Relaxed structures from a DFT study of atomic H adsorbed on Mo(110) precovered with 12.5 NH per nm²

They can include metastable forms and reference structures, such as a clean host or a free molecule. Learned potentials proposed many of the starting structures, and made any amorphous part.

A slab (H14Mo64N14), relaxed in rev-vdW-DF2 with the first 32 atoms held:
92
Lattice="10.9074 0 0 -3.6358 10.2836 0 0 0 22.5" pbc="T T F"
Mo 0 0 6
Mo 2.727 0 6
Mo 5.454 0 6
Mo 8.181 0 6
Mo -0.909 2.571 6
Mo 1.818 2.571 6
Mo 4.545 2.571 6
Mo 7.272 2.571 6
Mo -1.818 5.142 6
Mo 0.909 5.142 6
Mo 3.636 5.142 6
Mo 6.363 5.142 6
Mo -2.727 7.713 6
Mo 0 7.713 6
Mo 2.727 7.713 6
Mo 5.454 7.713 6
Mo 0.909 1.285 8.226
Mo 3.636 1.285 8.226
Mo 6.363 1.285 8.226
Mo 9.089 1.285 8.226
Mo 0 3.856 8.226
Mo 2.727 3.856 8.226
Mo 5.454 3.856 8.226
Mo 8.181 3.856 8.226
Mo -0.909 6.427 8.226
Mo 1.818 6.427 8.226
Mo 4.545 6.427 8.226
Mo 7.272 6.427 8.226
Mo -1.818 8.998 8.226
Mo 0.909 8.998 8.226
Mo 3.636 8.998 8.226
Mo 6.363 8.998 8.226
Mo 5.428 0.013 10.443
Mo 10.896 0.006 10.444
Mo 8.153 0.064 10.446
Mo 7.244 2.639 10.435
Mo 6.338 5.223 10.425
Mo 0.019 7.662 10.442
Mo 2.697 7.753 10.432
Mo 5.427 7.785 10.439
Mo 1.841 2.541 10.537
Mo 4.496 2.59 10.491
Mo 9.992 2.564 10.454
Mo -1.821 5.147 10.481
Mo 0.93 5.095 10.478
Mo 3.586 5.186 10.474
Mo -2.724 7.729 10.482
Mo -0.906 10.253 10.466
Mo 6.265 1.653 12.649
Mo 5.346 4.258 12.631
Mo -0.972 6.261 12.709
Mo 7.136 6.528 12.748
Mo 4.389 6.849 12.653
Mo 0.963 8.568 12.714
Mo -1.84 8.808 12.699
Mo 6.263 9.115 12.748
Mo 3.498 9.389 12.67
Mo 3.729 0.867 12.77
Mo 0.877 1.113 12.773
Mo 9 1.4 12.759
Mo -0.075 3.707 12.761
Mo 8.053 3.954 12.758
Mo 1.843 5.946 12.801
Mo 2.795 3.371 12.965
N 4.701 2.586 13.718
N 3.765 5.145 13.705
N 2.68 7.681 13.738
N 1.811 10.25 13.75
N -0.424 2.077 14.014
N 7.665 2.336 14.006
N -1.353 4.691 13.991
N 6.745 4.918 14.002
N -2.217 7.234 13.973
N 5.831 7.488 13.99
N -3.109 9.758 13.984
N 4.932 10.049 13.995
N 2.338 1.668 14.093
N 1.355 4.356 14.079
H 4.718 2.537 14.747
H 3.746 5.188 14.736
H 2.73 7.723 14.768
H 1.875 10.227 14.779
H -0.447 2.112 15.041
H 7.644 2.351 15.033
H -1.415 4.741 15.014
H 6.705 4.932 15.029
H -2.297 7.237 14.995
H 5.809 7.524 15.017
H -3.129 9.743 15.011
H 4.93 10.085 15.022
H 2.228 1.635 15.116
H 1.183 4.333 15.093

A slab (H14Mo64N14), relaxed in rev-vdW-DF2 with the first 32 atoms held:
92
Lattice="10.9074 0 0 -3.6358 10.2836 0 0 0 22.5" pbc="T T F"
Mo 0 0 6
Mo 2.727 0 6
Mo 5.454 0 6
Mo 8.181 0 6
Mo -0.909 2.571 6
Mo 1.818 2.571 6
Mo 4.545 2.571 6
Mo 7.272 2.571 6
Mo -1.818 5.142 6
Mo 0.909 5.142 6
Mo 3.636 5.142 6
Mo 6.363 5.142 6
Mo -2.727 7.713 6
Mo 0 7.713 6
Mo 2.727 7.713 6
Mo 5.454 7.713 6
Mo 0.909 1.285 8.226
Mo 3.636 1.285 8.226
Mo 6.363 1.285 8.226
Mo 9.089 1.285 8.226
Mo 0 3.856 8.226
Mo 2.727 3.856 8.226
Mo 5.454 3.856 8.226
Mo 8.181 3.856 8.226
Mo -0.909 6.427 8.226
Mo 1.818 6.427 8.226
Mo 4.545 6.427 8.226
Mo 7.272 6.427 8.226
Mo -1.818 8.998 8.226
Mo 0.909 8.998 8.226
Mo 3.636 8.998 8.226
Mo 6.363 8.998 8.226
Mo 8.158 0.06 10.438
Mo 7.254 2.645 10.422
Mo 9.998 2.565 10.44
Mo 0.938 5.092 10.434
Mo 3.616 5.178 10.442
Mo 6.332 5.215 10.429
Mo 2.727 7.715 10.441
Mo 8.165 7.727 10.441
Mo 5.407 0.007 10.497
Mo 1.808 2.532 10.479
Mo 4.491 2.601 10.487
Mo -1.818 5.153 10.452
Mo 0.009 7.665 10.479
Mo 5.434 7.774 10.455
Mo -0.894 10.254 10.55
Mo 7.272 10.275 10.468
Mo 6.247 1.684 12.628
Mo -0.897 6.286 12.637
Mo -0.106 3.769 12.727
Mo 8.036 3.912 12.665
Mo 5.307 4.292 12.665
Mo 1.857 6.026 12.731
Mo 4.414 6.813 12.691
Mo 1.03 8.631 12.744
Mo 3.556 9.373 12.66
Mo 0.828 1.202 12.781
Mo 8.987 1.389 12.758
Mo 2.804 3.357 12.757
Mo 7.228 6.518 12.76
Mo -1.838 8.846 12.788
Mo 6.294 9.108 12.768
Mo 3.704 0.81 12.974
N 5.623 0.033 13.73
N 4.68 2.587 13.704
N 3.587 5.105 13.753
N 2.721 7.699 13.771
N -0.476 2.217 14.026
N 7.664 2.356 13.975
N 6.811 4.891 13.975
N 0.354 5.328 14.031
N -2.144 7.149 13.998
N 5.883 7.466 14.004
N -3.135 9.823 14.02
N 4.959 10.054 14.01
N 2.272 1.819 14.09
N -0.374 9.38 14.101
H 4.641 2.632 14.734
H 3.624 5.118 14.785
H 2.764 7.695 14.801
H 1.998 10.262 14.759
H 7.618 2.42 14.999
H 6.804 4.864 15.001
H -2.122 7.148 15.025
H 5.895 7.521 15.03
H -3.156 9.853 15.047
H 4.94 10.084 15.036
H 2.131 1.834 15.109
H -0.533 2.201 15.051
H 0.276 5.319 15.055
H -0.465 9.35 15.126

A slab (H14Mo64N14), relaxed in rev-vdW-DF2 with the first 32 atoms held:
92
Lattice="10.9074 0 0 -3.6358 10.2836 0 0 0 22.5" pbc="T T F"
Mo 0 0 6
Mo 2.727 0 6
Mo 5.454 0 6
Mo 8.181 0 6
Mo -0.909 2.571 6
Mo 1.818 2.571 6
Mo 4.545 2.571 6
Mo 7.272 2.571 6
Mo -1.818 5.142 6
Mo 0.909 5.142 6
Mo 3.636 5.142 6
Mo 6.363 5.142 6
Mo -2.727 7.713 6
Mo 0 7.713 6
Mo 2.727 7.713 6
Mo 5.454 7.713 6
Mo 0.909 1.285 8.226
Mo 3.636 1.285 8.226
Mo 6.363 1.285 8.226
Mo 9.089 1.285 8.226
Mo 0 3.856 8.226
Mo 2.727 3.856 8.226
Mo 5.454 3.856 8.226
Mo 8.181 3.856 8.226
Mo -0.909 6.427 8.226
Mo 1.818 6.427 8.226
Mo 4.545 6.427 8.226
Mo 7.272 6.427 8.226
Mo -1.818 8.998 8.226
Mo 0.909 8.998 8.226
Mo 3.636 8.998 8.226
Mo 6.363 8.998 8.226
Mo 1.845 2.539 10.431
Mo 10.022 2.502 10.433
Mo 7.285 2.568 10.444
Mo -1.785 5.067 10.44
Mo 8.204 7.644 10.433
Mo 0.027 7.681 10.431
Mo 5.467 7.709 10.444
Mo -3.603 10.209 10.44
Mo 5.435 0.045 10.478
Mo 4.528 2.614 10.483
Mo 0.963 5.111 10.494
Mo 6.362 5.138 10.476
Mo 3.617 5.187 10.478
Mo 2.71 7.755 10.483
Mo -0.855 10.253 10.494
Mo 4.544 10.28 10.476
Mo 1.024 0.911 12.65
Mo 9.207 1.184 12.749
Mo 0.148 3.431 12.658
Mo 5.521 4.026 12.701
Mo -0.794 6.053 12.65
Mo 7.389 6.325 12.749
Mo -1.67 8.572 12.657
Mo 3.703 9.168 12.701
Mo 6.397 1.453 12.766
Mo 3.555 1.711 12.792
Mo 8.289 3.744 12.756
Mo 2.696 4.314 12.82
Mo 4.579 6.595 12.766
Mo 1.737 6.853 12.792
Mo 6.471 8.886 12.756
Mo 0.878 9.455 12.82
N 0.781 5.126 13.693
N -1.037 10.268 13.693
N 1.814 2.591 13.786
N -0.004 7.733 13.786
N 10.522 0.224 13.993
N 7.693 0.463 13.982
N 9.613 2.804 13.999
N 6.766 3.077 13.997
N 8.704 5.366 13.993
N 5.875 5.605 13.982
N 7.795 7.946 13.999
N 4.948 8.219 13.997
N 4.967 0.827 14.079
N 3.149 5.969 14.079
H 2.65 0.006 14.722
H 0.832 5.147 14.722
H 1.72 2.56 14.812
H -0.098 7.702 14.812
H 10.557 0.192 15.019
H 7.758 0.415 15.005
H 9.631 2.784 15.027
H 6.783 3.096 15.023
H 8.739 5.334 15.019
H 5.94 5.557 15.005
H 7.813 7.926 15.027
H 4.965 8.238 15.023
H 5.099 0.853 15.099
H 3.281 5.995 15.099

A slab (H14Mo64N14), relaxed in rev-vdW-DF2 with the first 32 atoms held:
92
Lattice="10.9074 0 0 -3.6358 10.2836 0 0 0 22.5" pbc="T T F"
Mo 0 0 6
Mo 2.727 0 6
Mo 5.454 0 6
Mo 8.181 0 6
Mo -0.909 2.571 6
Mo 1.818 2.571 6
Mo 4.545 2.571 6
Mo 7.272 2.571 6
Mo -1.818 5.142 6
Mo 0.909 5.142 6
Mo 3.636 5.142 6
Mo 6.363 5.142 6
Mo -2.727 7.713 6
Mo 0 7.713 6
Mo 2.727 7.713 6
Mo 5.454 7.713 6
Mo 0.909 1.285 8.226
Mo 3.636 1.285 8.226
Mo 6.363 1.285 8.226
Mo 9.089 1.285 8.226
Mo 0 3.856 8.226
Mo 2.727 3.856 8.226
Mo 5.454 3.856 8.226
Mo 8.181 3.856 8.226
Mo -0.909 6.427 8.226
Mo 1.818 6.427 8.226
Mo 4.545 6.427 8.226
Mo 7.272 6.427 8.226
Mo -1.818 8.998 8.226
Mo 0.909 8.998 8.226
Mo 3.636 8.998 8.226
Mo 6.363 8.998 8.226
Mo 5.44 0.032 10.42
Mo 10.894 0.009 10.438
Mo 8.166 0.064 10.436
Mo 7.244 2.635 10.431
Mo 9.085 5.135 10.436
Mo 6.34 5.213 10.425
Mo 0.035 7.663 10.436
Mo 8.17 7.722 10.449
Mo 5.422 7.79 10.424
Mo 1.827 2.546 10.548
Mo 4.489 2.586 10.49
Mo 9.994 2.564 10.461
Mo 0.925 5.111 10.549
Mo 3.58 5.184 10.478
Mo 2.688 7.762 10.463
Mo -0.903 10.232 10.495
Mo 6.265 1.649 12.65
Mo 5.321 4.233 12.627
Mo 4.414 6.814 12.633
Mo -1.834 8.835 12.599
Mo -1.065 6.333 12.695
Mo 7.13 6.48 12.692
Mo 3.512 9.399 12.654
Mo 3.752 0.851 12.789
Mo 0.869 1.116 12.774
Mo 9.004 1.386 12.759
Mo -0.106 3.73 12.783
Mo 8.063 3.948 12.751
Mo 0.964 8.574 12.767
Mo 6.305 9.066 12.754
Mo 2.783 3.36 12.972
Mo 1.848 5.946 12.954
N 4.691 2.576 13.735
N 3.751 5.138 13.73
N 2.834 7.699 13.712
N 1.844 10.249 13.781
N -0.424 2.08 14.021
N 7.665 2.326 13.999
N -1.408 4.74 14.002
N 6.734 4.909 13.974
N 0.316 7.032 14.021
N 5.882 7.452 13.976
N -3.052 9.7 13.972
N 4.969 10.025 13.984
N 2.331 1.648 14.093
N 1.342 4.315 14.12
H 2.816 7.746 14.743
H 4.713 2.535 14.764
H 3.782 5.158 14.761
H 1.922 10.256 14.809
H -0.44 2.099 15.048
H 7.644 2.361 15.025
H -1.435 4.775 15.028
H 6.688 4.958 14.998
H 0.194 6.947 15.038
H 5.838 7.435 15.001
H -3.018 9.68 14.998
H 4.942 10.062 15.011
H 2.216 1.633 15.115
H 1.182 4.276 15.136

A slab (H15Mo64N14), relaxed in rev-vdW-DF2 with the first 32 atoms held:
93
Lattice="10.9074 0 0 -3.6358 10.2836 0 0 0 22.5" pbc="T T F"
Mo 0 0 6
Mo 2.727 0 6
Mo 5.454 0 6
Mo 8.181 0 6
Mo -0.909 2.571 6
Mo 1.818 2.571 6
Mo 4.545 2.571 6
Mo 7.272 2.571 6
Mo -1.818 5.142 6
Mo 0.909 5.142 6
Mo 3.636 5.142 6
Mo 6.363 5.142 6
Mo -2.727 7.713 6
Mo 0 7.713 6
Mo 2.727 7.713 6
Mo 5.454 7.713 6
Mo 0.909 1.285 8.226
Mo 3.636 1.285 8.226
Mo 6.363 1.285 8.226
Mo 9.089 1.285 8.226
Mo 0 3.856 8.226
Mo 2.727 3.856 8.226
Mo 5.454 3.856 8.226
Mo 8.181 3.856 8.226
Mo -0.909 6.427 8.226
Mo 1.818 6.427 8.226
Mo 4.545 6.427 8.226
Mo 7.272 6.427 8.226
Mo -1.818 8.998 8.226
Mo 0.909 8.998 8.226
Mo 3.636 8.998 8.226
Mo 6.363 8.998 8.226
Mo 5.43 0.018 10.436
Mo 10.898 0.004 10.444
Mo 8.155 0.064 10.441
Mo 7.244 2.638 10.434
Mo 6.339 5.22 10.427
Mo 0.02 7.662 10.446
Mo 2.694 7.759 10.441
Mo 5.426 7.784 10.436
Mo 1.841 2.541 10.533
Mo 4.496 2.591 10.49
Mo 9.994 2.564 10.45
Mo 0.936 5.103 10.5
Mo 9.084 5.137 10.461
Mo 3.587 5.18 10.476
Mo -2.725 7.725 10.48
Mo -0.905 10.251 10.464
Mo 6.268 1.659 12.647
Mo 5.349 4.255 12.635
Mo 4.393 6.828 12.643
Mo -1.002 6.261 12.715
Mo 0.965 8.557 12.732
Mo -1.86 8.813 12.695
Mo 6.253 9.114 12.747
Mo 3.491 9.396 12.657
Mo 3.74 0.847 12.774
Mo 0.877 1.114 12.769
Mo 8.997 1.403 12.753
Mo -0.073 3.703 12.762
Mo 8.066 3.972 12.763
Mo 7.133 6.534 12.758
Mo 1.866 5.912 12.857
Mo 2.806 3.357 12.963
N 4.701 2.576 13.722
N 3.77 5.136 13.73
N 2.739 7.689 13.721
H 0.418 6.934 13.806
N 1.822 10.249 13.757
N -0.426 2.072 14.01
N 7.667 2.343 13.998
N -1.353 4.676 14.006
N 6.745 4.918 14.007
N -2.251 7.243 13.98
N 5.817 7.492 13.987
N -3.125 9.762 13.981
N 4.925 10.05 13.988
N 2.341 1.649 14.089
N 1.368 4.311 14.087
H 4.719 2.527 14.752
H 3.783 5.17 14.761
H 2.771 7.73 14.751
H 1.889 10.244 14.786
H -0.449 2.107 15.037
H 7.648 2.365 15.025
H -1.384 4.713 15.031
H 6.709 4.931 15.034
H -2.297 7.274 15.004
H 5.785 7.532 15.013
H -3.143 9.749 15.007
H 4.92 10.09 15.014
H 2.232 1.615 15.112
H 1.218 4.304 15.105

A slab (H15Mo64N14), relaxed in rev-vdW-DF2 with the first 32 atoms held:
93
Lattice="10.9074 0 0 -3.6358 10.2836 0 0 0 22.5" pbc="T T F"
Mo 0 0 6
Mo 2.727 0 6
Mo 5.454 0 6
Mo 8.181 0 6
Mo -0.909 2.571 6
Mo 1.818 2.571 6
Mo 4.545 2.571 6
Mo 7.272 2.571 6
Mo -1.818 5.142 6
Mo 0.909 5.142 6
Mo 3.636 5.142 6
Mo 6.363 5.142 6
Mo -2.727 7.713 6
Mo 0 7.713 6
Mo 2.727 7.713 6
Mo 5.454 7.713 6
Mo 0.909 1.285 8.226
Mo 3.636 1.285 8.226
Mo 6.363 1.285 8.226
Mo 9.089 1.285 8.226
Mo 0 3.856 8.226
Mo 2.727 3.856 8.226
Mo 5.454 3.856 8.226
Mo 8.181 3.856 8.226
Mo -0.909 6.427 8.226
Mo 1.818 6.427 8.226
Mo 4.545 6.427 8.226
Mo 7.272 6.427 8.226
Mo -1.818 8.998 8.226
Mo 0.909 8.998 8.226
Mo 3.636 8.998 8.226
Mo 6.363 8.998 8.226
Mo 5.434 0.028 10.42
Mo 10.889 0.012 10.435
Mo 8.164 0.064 10.437
Mo 7.244 2.635 10.431
Mo -1.815 5.137 10.442
Mo 6.342 5.206 10.418
Mo 0.034 7.657 10.45
Mo 5.42 7.79 10.422
Mo 1.829 2.543 10.542
Mo 4.489 2.585 10.486
Mo 9.994 2.564 10.461
Mo 0.927 5.108 10.549
Mo 3.587 5.183 10.469
Mo 8.17 7.723 10.455
Mo 2.685 7.761 10.468
Mo -0.904 10.232 10.488
Mo 6.26 1.648 12.646
Mo 5.327 4.243 12.63
Mo 4.414 6.812 12.63
Mo -1.854 8.874 12.601
Mo 8.063 3.951 12.749
Mo -1.046 6.322 12.726
Mo 7.107 6.483 12.695
Mo 3.499 9.402 12.653
Mo 3.743 0.849 12.787
Mo 0.867 1.123 12.773
Mo 8.996 1.393 12.757
Mo -0.105 3.728 12.781
Mo 0.953 8.555 12.786
Mo 6.286 9.082 12.751
Mo 2.787 3.358 12.968
Mo 1.851 5.95 12.962
N 4.691 2.577 13.728
N 3.753 5.139 13.735
N 2.836 7.702 13.71
H -2.313 7.238 13.779
N 1.831 10.247 13.78
N -0.433 2.079 14.018
N 7.657 2.328 13.996
N -1.396 4.706 14.009
N 6.734 4.902 13.983
N 0.376 6.98 14.049
N 5.858 7.465 13.975
N -3.077 9.723 13.976
N 4.951 10.033 13.983
N 2.329 1.651 14.095
N 1.347 4.306 14.114
H 2.817 7.747 14.74
H 4.712 2.533 14.758
H 3.793 5.155 14.766
H 1.913 10.262 14.808
H -0.456 2.102 15.045
H 7.635 2.365 15.022
H -1.43 4.746 15.034
H 6.711 4.939 15.009
H 5.826 7.453 15.001
H -3.032 9.697 15.001
H 4.93 10.069 15.01
H 2.211 1.638 15.117
H 1.188 4.272 15.13
H 0.224 6.932 15.064

A slab (H15Mo64N14), relaxed in rev-vdW-DF2 with the first 32 atoms held:
93
Lattice="10.9074 0 0 -3.6358 10.2836 0 0 0 22.5" pbc="T T F"
Mo 0 0 6
Mo 2.727 0 6
Mo 5.454 0 6
Mo 8.181 0 6
Mo -0.909 2.571 6
Mo 1.818 2.571 6
Mo 4.545 2.571 6
Mo 7.272 2.571 6
Mo -1.818 5.142 6
Mo 0.909 5.142 6
Mo 3.636 5.142 6
Mo 6.363 5.142 6
Mo -2.727 7.713 6
Mo 0 7.713 6
Mo 2.727 7.713 6
Mo 5.454 7.713 6
Mo 0.909 1.285 8.226
Mo 3.636 1.285 8.226
Mo 6.363 1.285 8.226
Mo 9.089 1.285 8.226
Mo 0 3.856 8.226
Mo 2.727 3.856 8.226
Mo 5.454 3.856 8.226
Mo 8.181 3.856 8.226
Mo -0.909 6.427 8.226
Mo 1.818 6.427 8.226
Mo 4.545 6.427 8.226
Mo 7.272 6.427 8.226
Mo -1.818 8.998 8.226
Mo 0.909 8.998 8.226
Mo 3.636 8.998 8.226
Mo 6.363 8.998 8.226
Mo 5.415 0.021 10.436
Mo 10.892 0.012 10.443
Mo 7.242 2.632 10.447
Mo 3.608 5.188 10.449
Mo 6.34 5.215 10.427
Mo 0.007 7.662 10.428
Mo 5.432 7.778 10.43
Mo 8.139 0.054 10.466
Mo 1.848 2.548 10.54
Mo 4.501 2.596 10.487
Mo 9.989 2.57 10.454
Mo 0.935 5.11 10.51
Mo 9.086 5.139 10.464
Mo 8.173 7.725 10.465
Mo 2.679 7.758 10.46
Mo -0.911 10.266 10.457
Mo 5.358 4.269 12.642
Mo 6.255 1.632 12.655
Mo -0.985 6.298 12.741
Mo 7.157 6.541 12.749
Mo 4.445 6.855 12.661
Mo 0.777 8.639 12.681
Mo -1.89 8.851 12.675
Mo 6.266 9.136 12.742
Mo 3.472 9.328 12.669
Mo 3.731 0.872 12.783
Mo 0.868 1.144 12.767
Mo 8.984 1.405 12.756
Mo -0.056 3.739 12.778
Mo 8.079 3.978 12.768
Mo 1.892 5.939 12.838
Mo 2.809 3.393 12.964
N 4.705 2.592 13.729
N 3.771 5.184 13.733
H 3.374 7.812 13.835
N 1.832 10.181 13.776
N -0.437 2.096 14.004
N 7.658 2.343 13.998
N -1.345 4.695 14.02
N 6.762 4.932 14.008
N 0.608 7.071 13.984
N -2.237 7.29 13.979
N 5.878 7.509 13.987
N -3.131 9.797 13.985
N 4.919 10.052 13.97
N 2.327 1.684 14.092
N 1.374 4.344 14.097
H 4.722 2.553 14.759
H 3.781 5.197 14.764
H 1.876 10.174 14.805
H -0.468 2.132 15.03
H 7.636 2.367 15.025
H -1.37 4.718 15.046
H 6.736 4.961 15.034
H 0.44 7.009 14.997
H -2.307 7.344 15.001
H 5.834 7.57 15.01
H -3.129 9.785 15.011
H 4.891 10.067 14.996
H 2.204 1.66 15.113
H 1.252 4.364 15.119
